Relaxed structures: Cmcm HfSi2(021) on Fm-3m PbS(111)

3 cells of HfSi2(021) on 6 of PbS(111), with [11-2] along [01-1]; the film is strained by +3.2% and −0.1% in the plane and −0.6% along its normal. The learned potential PET-MAD placed the film on the substrate, for up to three pairs of terminations. DFT then relaxed up to 6 Å on each side of the interface, with the rest of the substrate held and the rest of the film rigid, and the same atoms of each slab alone.

The interface (24 Hf, 42 Pb, 42 S and 48 Si atoms), relaxed in r2SCAN+rVV10:
156
Lattice="4.2033 7.2804 0 -8.4066 7.2804 0 0 0 51.2" pbc="T T F"
Pb -6.301 6.238 6.838
Pb -2.098 6.238 6.838
Pb 2.106 6.238 6.838
S -4.202 5.035 8.15
S 0.001 5.035 8.15
S -4.202 12.315 8.15
S -6.309 8.366 8.357
S -2.106 8.366 8.357
S 2.097 8.366 8.357
Pb -0.003 0.047 9.99
Pb -2.097 3.638 9.996
Pb -4.207 7.328 9.99
Pb -0.003 7.328 9.99
Pb -6.3 10.918 9.996
Pb -2.097 10.918 9.996
S 0.001 2.513 11.663
S -4.202 9.794 11.663
S 0.001 9.794 11.663
S -6.306 5.988 11.759
S -2.103 5.988 11.759
S 2.101 5.988 11.759
Pb -4.203 4.854 13.442
Pb 0 4.854 13.442
Pb -6.305 8.494 13.442
Pb -2.102 8.494 13.442
Pb 2.102 8.494 13.442
Pb -4.203 12.134 13.442
S 0 0 15.158
S -2.102 3.64 15.158
S 2.102 3.64 15.158
S -4.203 7.28 15.158
S 0 7.28 15.158
S -2.102 10.921 15.158
Pb 0 2.427 16.874
Pb -6.305 6.067 16.874
Pb -2.102 6.067 16.874
Pb 2.102 6.067 16.874
Pb -4.203 9.707 16.874
Pb 0 9.707 16.874
S -4.203 4.854 18.59
S 0 4.854 18.59
S -6.305 8.494 18.59
S -2.102 8.494 18.59
S 2.102 8.494 18.59
S -4.203 12.134 18.59
Pb 0 0 20.306
Pb -2.102 3.64 20.306
Pb 2.102 3.64 20.306
Pb -4.203 7.28 20.306
Pb 0 7.28 20.306
Pb -2.102 10.921 20.306
S 0 2.427 22.022
S -6.305 6.067 22.022
S -2.102 6.067 22.022
S 2.102 6.067 22.022
S -4.203 9.707 22.022
S 0 9.707 22.022
Pb -4.203 4.854 23.738
Pb 0 4.854 23.738
Pb -6.305 8.494 23.738
Pb -2.102 8.494 23.738
Pb 2.102 8.494 23.738
Pb -4.203 12.134 23.738
S -2.096 3.724 25.426
S 2.112 3.699 25.441
S 4.141 7.25 25.448
S -2.116 10.951 25.376
S -4.196 7.205 25.519
S 0.051 7.188 25.492
Pb -6.293 6.016 27.099
Pb -2.074 6.069 27.139
Pb -0.016 2.342 27.187
Pb 2.124 6.065 27.189
Pb 0.031 9.615 27.172
Pb -4.177 9.63 27.252
S -4.253 4.86 28.675
S -6.304 8.441 28.729
S 2.077 8.567 28.842
S -2.066 8.551 28.877
S 0.069 4.707 29.041
S -4.213 11.897 29.161
Pb -2.134 3.586 30.238
Pb -1.881 10.839 30.203
Pb -6.373 10.522 30.299
Si 1.682 5.662 32.306
Si -1.109 8.018 32.268
Si -3.982 10.427 32.351
Si -3.715 5.248 32.698
Si -6.535 7.637 32.657
Si -0.871 2.809 32.762
Hf 1.477 8.124 33.405
Hf -1.327 10.536 33.376
Hf -4.126 12.962 33.409
Hf -6.534 10.394 33.535
Hf -0.905 5.549 33.583
Hf -3.722 7.951 33.562
Si 0.014 1.058 34.197
Si -2.804 3.519 34.186
Si -5.616 5.927 34.179
Si 1.807 5.731 34.619
Si -0.993 8.166 34.601
Si -3.793 10.581 34.637
Si 0.306 4.132 35.528
Si -2.497 6.563 35.522
Si -5.311 8.975 35.522
Si 2.227 8.913 35.922
Si -0.58 11.34 35.915
Si -3.375 13.764 35.923
Hf 0.376 6.908 36.577
Hf -2.418 9.328 36.583
Hf -5.226 11.763 36.58
Hf 0.709 1.83 36.864
Hf -2.093 4.261 36.853
Hf -4.895 6.683 36.859
Si 3.069 7.111 37.495
Si 0.264 9.536 37.49
Si -2.535 11.956 37.493
Si 0.764 4.58 37.875
Si -2.039 7.007 37.875
Si -4.841 9.434 37.875
Si -0.773 2.959 38.797
Si -3.576 5.386 38.797
Si -6.378 7.812 38.797
Si 1.128 7.707 39.147
Si -1.674 10.133 39.147
Si -4.476 12.56 39.147
Hf -0.729 5.702 39.804
Hf -3.532 8.129 39.804
Hf -6.334 10.556 39.804
Hf -0.388 0.623 40.066
Hf -3.19 3.05 40.066
Hf -5.992 5.477 40.066
Si 1.97 5.9 40.711
Si -0.832 8.327 40.711
Si -3.634 10.754 40.711
Si -0.32 3.406 41.136
Si -3.122 5.833 41.136
Si -5.924 8.26 41.136
Si -1.846 1.787 42.04
Si -4.648 4.213 42.04
Si -7.45 6.64 42.04
Si -0.018 6.445 42.445
Si -2.821 8.872 42.445
Si -5.623 11.299 42.445
Hf 0.887 1.998 43.081
Hf -1.915 4.425 43.081
Hf -4.717 6.852 43.081
Hf 2.696 6.682 43.249
Hf -0.106 9.108 43.249
Hf -2.908 11.535 43.249
Si 0.916 4.703 43.912
Si -1.886 7.13 43.912
Si -4.688 9.556 43.912
Si -1.73 1.912 44.358
Si -4.532 4.339 44.358
Si -7.334 6.766 44.358

The strained slab of Cmcm HfSi2(021) alone (24 Hf and 48 Si atoms), relaxed in r2SCAN+rVV10:
72
Lattice="4.2033 7.2804 0 -8.4066 7.2804 0 0 0 25.6" pbc="T T F"
Si 1.69 5.554 6.766
Si -1.112 7.981 6.766
Si -3.914 10.408 6.766
Si -0.943 2.771 7.147
Si -3.746 5.198 7.147
Si -6.548 7.625 7.147
Hf 1.483 8.076 7.877
Hf -1.32 10.502 7.877
Hf -4.122 12.929 7.877
Hf -0.921 5.495 8.038
Hf -3.723 7.921 8.038
Hf -6.526 10.348 8.038
Si -0.01 1.053 8.643
Si -2.813 3.48 8.643
Si -5.615 5.907 8.644
Si 1.792 5.68 9.075
Si -1.01 8.107 9.075
Si -3.812 10.534 9.075
Si 0.286 4.075 9.985
Si -2.516 6.502 9.985
Si -5.318 8.928 9.985
Si 2.222 8.87 10.391
Si -0.581 11.297 10.391
Si -3.383 13.724 10.391
Hf 0.376 6.866 11.044
Hf -2.426 9.293 11.044
Hf -5.228 11.719 11.044
Hf 0.703 1.791 11.332
Hf -2.099 4.218 11.332
Hf -4.901 6.644 11.332
Si 3.065 7.069 11.956
Si 0.263 9.496 11.956
Si -2.539 11.923 11.956
Si 0.759 4.541 12.342
Si -2.043 6.968 12.342
Si -4.845 9.394 12.342
Si -0.778 2.919 13.264
Si -3.58 5.346 13.264
Si -6.382 7.773 13.264
Si 1.124 7.667 13.614
Si -1.678 10.094 13.614
Si -4.481 12.521 13.614
Hf -0.734 5.663 14.271
Hf -3.536 8.09 14.271
Hf -6.338 10.517 14.271
Hf -0.393 0.584 14.533
Hf -3.195 3.01 14.533
Hf -5.997 5.437 14.533
Si 1.966 5.86 15.178
Si -0.836 8.287 15.178
Si -3.639 10.714 15.178
Si -0.324 3.367 15.603
Si -3.126 5.793 15.603
Si -5.928 8.22 15.603
Si -1.85 1.747 16.507
Si -4.652 4.174 16.507
Si -7.455 6.601 16.507
Si -0.023 6.405 16.911
Si -2.825 8.832 16.911
Si -5.627 11.259 16.911
Hf 0.883 1.958 17.548
Hf -1.919 4.385 17.548
Hf -4.722 6.812 17.548
Hf 2.692 6.642 17.715
Hf -0.111 9.069 17.715
Hf -2.913 11.496 17.715
Si 0.912 4.663 18.379
Si -1.89 7.09 18.379
Si -4.692 9.517 18.379
Si -1.734 1.873 18.824
Si -4.536 4.299 18.824
Si -7.338 6.726 18.824
